Relaxed point defects in GeSi3Mn4Co4Ni4 (Cmmm)

Each is one defect in a periodic cell, named by the atoms that it adds and removes. Nearby atoms may have rearranged, and its site needn't be the most stable one. Unless it was free, the lattice is the bulk crystal's, which may come from another functional.

One Co vacancy (Co15Ge4Mn16Ni16Si12, net moment 84.2 μB), relaxed in r2SCAN:
63
Lattice="7.8681 0 5.8853 -7.8681 0 5.8853 0 -7.8789 -5.8853" pbc="T T T"
Ni -3.946 -5.94 -1.46
Ni 0.009 -5.902 -1.539
Co -1.945 -3.938 -1.486
Co 1.945 -3.893 -1.453
Ni 0.016 -1.981 -1.452
Mn -1.943 -5.913 -0.011
Mn 1.967 -5.899 -0.005
Mn 5.877 -5.917 -0.011
Ge 3.934 -3.952 -0.002
Si -0.002 -3.948 0.003
Ge 0 0 0.016
Mn -5.892 -6.055 0.133
Mn 1.976 -1.824 0.133
Ni -3.884 -5.878 1.495
Ni 0.005 -5.894 1.502
Ni 3.929 -5.936 1.504
Ni 7.822 -5.838 1.496
Co -5.922 -3.945 1.488
Co -1.947 -3.942 1.489
Co 1.946 -3.934 1.488
Co 5.921 -3.937 1.489
Ni -0.046 -2.041 1.496
Ni 3.984 -2.001 1.495
Ni -3.939 -1.943 1.504
Co -1.977 0 1.491
Mn 0.157 0 2.814
Si -5.902 -5.881 2.949
Si -1.958 -5.91 2.945
Si 1.966 -5.918 2.949
Si 5.895 -5.907 2.942
Si -5.902 -1.961 2.949
Si -1.973 -1.972 2.942
Si 1.966 -1.998 2.949
Mn 0.004 -3.965 2.957
Mn 3.93 -3.96 2.957
Mn -3.938 -3.919 2.957
Mn -3.922 0 2.95
Ni -3.944 -5.952 4.342
Ni 0.009 -1.977 4.347
Ni 3.924 -1.927 4.342
Ni 0.016 -5.898 4.433
Co 1.945 -3.986 4.432
Co -1.945 -3.94 4.4
Ni -3.946 -1.939 4.425
Co -1.938 0 4.362
Co 1.987 0 4.425
Co 5.826 0 4.36
Si -0.002 -3.931 5.888
Ge 3.934 -3.927 5.883
Mn -1.943 -1.966 5.874
Mn 1.967 -1.98 5.88
Mn 5.877 -1.962 5.874
Si -3.906 0 5.875
Ge 0.006 0 5.882
Si 3.928 0 5.884
Ni 0.005 -1.985 7.387
Co -1.999 0 7.376
Co 1.988 0 7.375
Mn -4.111 0 8.674
Mn 0.004 -3.914 8.842
Si -1.958 -1.969 8.831
Mn -0.014 0 8.839
Co 1.988 0 10.263
